Relaxed point defects in IrN2 (P21/c)

Each is one defect in a periodic cell, named by the atoms that it adds and removes. Nearby atoms may have rearranged, and its site needn't be the most stable one. Unless it was free, the lattice is the bulk crystal's, which may come from another functional.

One interstitial Al atom (AlIr32N64, charge +3), loosely relaxed in r2SCAN:
97
Lattice="0 9.7974 0 -9.6736 4.8987 -0.0202 -3.0368 4.8987 9.2693" pbc="T T T"
N -3.509 2.881 0.724
N -8.348 7.778 0.719
N -3.505 7.79 0.724
N -8.354 12.685 0.729
N -6.052 4.425 0.904
N -1.187 4.418 0.921
N -6.043 9.321 0.916
N -1.202 9.329 0.942
Ir -8.891 4.908 1.004
Ir -4.044 4.918 0.978
Ir -8.882 9.8 1.004
Ir -4.049 9.799 1.009
Ir -6.413 12.247 1.249
Ir -1.555 2.452 1.294
Ir -6.392 7.354 1.278
Ir -1.545 7.364 1.289
N -4.421 11.761 1.33
N -9.236 6.874 1.368
N -4.4 6.887 1.359
N -9.237 11.773 1.368
N -2.072 5.347 1.535
N -6.937 5.328 1.556
N -6.932 10.223 1.558
N -2.096 10.231 1.575
N -4.31 4.534 2.944
N -9.087 9.375 3.042
N -4.255 9.355 3.039
N -9.112 14.282 3.034
N -1.941 2.949 3.226
N -6.803 7.825 3.227
N -1.944 7.865 3.234
N -6.828 12.709 3.212
Ir -9.644 7.353 3.325
Ir -4.808 7.368 3.318
Ir -4.859 12.151 3.251
Ir -9.636 12.265 3.319
Ir -2.22 4.981 3.519
N -5.25 5.464 3.636
Ir -7.143 9.787 3.595
Ir -2.301 9.806 3.606
Ir -7.163 14.706 3.598
N -5.159 10.223 3.682
N -9.934 10.293 3.69
N -9.995 15.185 3.685
N -7.695 6.925 3.884
N -2.829 6.963 3.875
N -7.688 11.814 3.887
N -2.861 11.826 3.899
Al -3.991 3.986 4.631
N -9.864 7.778 5.36
N -5.013 7.773 5.356
N -5.085 12.538 5.402
N -9.863 12.687 5.353
N -7.555 9.317 5.553
N -2.708 9.31 5.56
N -7.612 14.229 5.563
Ir -10.408 14.698 5.641
N -2.594 4.449 5.703
Ir -10.378 9.812 5.659
Ir -5.574 9.774 5.657
Ir -5.676 14.754 5.74
Ir -7.913 7.356 5.918
Ir -3.06 7.358 5.927
Ir -7.924 12.243 5.92
N -5.93 6.916 6.029
N -5.968 11.702 6.049
N -10.744 11.784 6.01
Ir -3.022 12.162 6
N -10.72 16.658 6.036
N -8.435 10.223 6.2
N -3.6 10.193 6.217
N -8.475 15.132 6.208
N -3.593 5.384 6.271
N -10.608 9.382 7.698
N -5.781 9.371 7.684
N -10.626 14.273 7.679
N -5.814 14.284 7.716
N -8.317 7.837 7.871
N -3.477 7.825 7.885
N -8.328 12.73 7.877
N -3.467 12.708 7.925
Ir -6.33 7.361 7.973
Ir -6.337 12.247 7.979
Ir -11.165 12.253 7.958
Ir -11.147 17.146 7.989
Ir -8.665 9.805 8.236
Ir -3.829 9.789 8.249
Ir -8.676 14.698 8.238
N -11.51 10.285 8.327
N -6.675 10.279 8.318
Ir -3.836 14.699 8.264
N -11.508 15.171 8.33
N -6.698 15.192 8.349
N -4.373 6.924 8.537
N -9.212 11.824 8.522
N -4.374 11.812 8.539
N -9.2 16.722 8.513

One interstitial Al atom (AlIr32N64, charge +1), loosely relaxed in r2SCAN:
97
Lattice="0 9.7974 0 -9.6736 4.8987 -0.0202 -3.0368 4.8987 9.2693" pbc="T T T"
N -3.514 2.895 0.727
N -8.348 7.783 0.722
N -3.507 7.786 0.729
N -8.359 12.685 0.728
N -6.046 4.437 0.911
N -6.042 9.33 0.883
N -1.189 9.312 0.924
N -1.213 4.429 0.958
Ir -8.882 4.909 1.006
Ir -4.064 4.923 1.017
Ir -8.887 9.802 1.02
Ir -4.048 9.8 0.995
Ir -6.408 12.257 1.226
Ir -1.557 2.458 1.289
Ir -1.56 7.345 1.294
Ir -6.389 7.356 1.27
N -4.418 11.792 1.34
N -9.236 6.878 1.368
N -4.41 6.887 1.377
N -9.241 11.773 1.371
N -6.931 10.238 1.482
N -6.929 5.338 1.557
N -2.112 5.334 1.589
N -2.079 10.218 1.557
N -4.284 4.513 3.041
N -4.309 9.347 2.978
N -9.19 9.372 3.024
N -9.091 14.271 3.032
N -1.944 2.986 3.231
N -6.836 7.837 3.206
N -1.967 7.801 3.238
N -6.842 12.735 3.193
Ir -9.649 7.362 3.323
Ir -4.83 7.364 3.33
Ir -9.651 12.251 3.321
Ir -4.873 12.324 3.256
Ir -7.269 9.789 3.491
Ir -2.227 9.753 3.538
Ir -2.332 4.926 3.62
N -5.305 10.257 3.577
Ir -7.146 14.703 3.589
N -5.174 5.401 3.699
N -10.03 10.286 3.683
N -9.95 15.173 3.689
N -7.697 6.922 3.874
N -2.88 6.937 3.916
N -7.704 11.816 3.862
N -2.822 11.931 3.874
Al -3.946 10.687 4.661
N -5.035 7.75 5.395
N -9.852 7.795 5.354
N -9.851 12.68 5.353
N -5.011 12.661 5.361
N -7.56 9.331 5.493
N -7.548 14.212 5.546
N -2.718 4.47 5.582
Ir -5.57 4.897 5.649
N -2.616 9.26 5.636
Ir -10.396 9.818 5.647
Ir -10.362 14.698 5.65
Ir -5.621 9.713 5.829
Ir -7.891 7.355 5.905
Ir -7.9 12.241 5.905
N -5.921 6.84 6.025
Ir -3.064 7.342 5.953
N -10.741 11.78 6.014
Ir -3.012 12.335 6.012
N -10.708 16.691 6.03
N -5.927 11.737 6.053
N -3.62 5.343 6.231
N -8.437 10.22 6.186
N -8.423 15.123 6.193
N -3.514 10.19 6.349
N -10.612 9.383 7.684
N -10.607 14.278 7.692
N -5.77 14.271 7.679
N -5.773 9.359 7.78
N -8.298 7.837 7.854
N -3.469 7.82 7.912
N -8.303 12.727 7.863
N -3.448 12.74 7.933
Ir -6.319 7.342 7.981
Ir -11.152 12.253 7.966
Ir -6.315 12.255 7.974
Ir -11.128 17.155 7.994
Ir -8.655 9.807 8.219
Ir -8.636 14.696 8.21
Ir -3.818 9.791 8.307
N -11.503 10.283 8.323
Ir -3.824 14.704 8.26
N -11.482 15.176 8.344
N -6.666 15.174 8.309
N -6.679 10.288 8.36
N -4.365 6.916 8.547
N -9.195 11.825 8.51
N -4.362 11.825 8.546
N -9.178 16.72 8.492

One interstitial Al atom (AlIr32N64, charge +2, atomic moments summing to 0.9 μB), loosely relaxed in r2SCAN:
97
Lattice="0 9.7974 0 -9.6736 4.8987 -0.0202 -3.0368 4.8987 9.2693" pbc="T T T"
N -3.507 2.894 0.725
N -8.345 7.783 0.722
N -3.506 7.785 0.727
N -8.355 12.684 0.729
N -6.046 4.434 0.914
N -6.042 9.324 0.894
N -1.188 9.313 0.924
N -1.21 4.427 0.953
Ir -8.882 4.909 1.003
Ir -4.061 4.919 1.01
Ir -8.886 9.803 1.008
Ir -4.049 9.802 0.994
Ir -6.406 12.256 1.237
Ir -1.551 2.457 1.29
Ir -1.555 7.345 1.293
Ir -6.388 7.351 1.272
N -4.414 11.793 1.34
N -9.232 6.878 1.368
N -4.406 6.885 1.377
N -9.238 11.772 1.371
N -6.935 10.233 1.504
N -6.929 5.335 1.56
N -2.107 5.334 1.586
N -2.076 10.217 1.56
N -4.281 4.513 3.041
N -4.288 9.339 2.987
N -9.157 9.374 3.037
N -9.084 14.269 3.032
N -1.933 2.988 3.226
N -6.822 7.83 3.212
N -1.959 7.797 3.237
N -6.836 12.74 3.197
Ir -9.642 7.36 3.325
Ir -4.824 7.359 3.333
Ir -9.646 12.251 3.325
Ir -4.864 12.333 3.26
Ir -7.231 9.793 3.524
Ir -2.22 9.752 3.543
Ir -2.321 4.926 3.618
N -5.294 10.257 3.566
Ir -7.145 14.705 3.595
N -5.173 5.399 3.697
N -10.018 10.287 3.683
N -9.944 15.174 3.682
N -7.692 6.921 3.876
N -2.874 6.934 3.91
N -7.697 11.821 3.867
N -2.813 11.938 3.872
Al -3.933 10.707 4.649
N -5.042 7.745 5.394
N -9.857 7.796 5.354
N -9.854 12.68 5.356
N -5.012 12.663 5.363
N -7.583 9.323 5.513
N -2.722 4.474 5.585
N -2.618 9.254 5.633
Ir -10.405 9.819 5.644
N -7.554 14.213 5.551
Ir -10.378 14.697 5.64
Ir -5.575 4.895 5.65
Ir -5.634 9.714 5.792
Ir -7.903 7.347 5.909
Ir -3.067 7.34 5.948
Ir -7.902 12.241 5.909
N -5.929 6.837 6.026
N -5.932 11.742 6.048
N -10.746 11.78 6.016
Ir -3.015 12.341 6.011
N -10.716 16.694 6.028
N -3.624 5.347 6.228
N -8.451 10.221 6.192
N -8.436 15.119 6.197
N -3.53 10.186 6.331
N -10.614 9.383 7.683
N -10.611 14.277 7.686
N -5.775 14.273 7.681
N -5.784 9.36 7.757
N -8.304 7.838 7.86
N -3.474 7.819 7.909
N -8.308 12.731 7.865
N -3.453 12.74 7.933
Ir -6.325 7.345 7.976
Ir -11.156 12.253 7.966
Ir -6.32 12.257 7.969
Ir -11.133 17.157 7.991
Ir -8.66 9.809 8.228
Ir -8.646 14.699 8.222
Ir -3.824 9.788 8.298
N -11.505 10.284 8.324
N -6.682 10.289 8.35
Ir -3.826 14.703 8.26
N -11.488 15.178 8.339
N -6.672 15.176 8.311
N -4.369 6.915 8.545
N -9.199 11.828 8.513
N -4.367 11.824 8.542
N -9.187 16.722 8.498
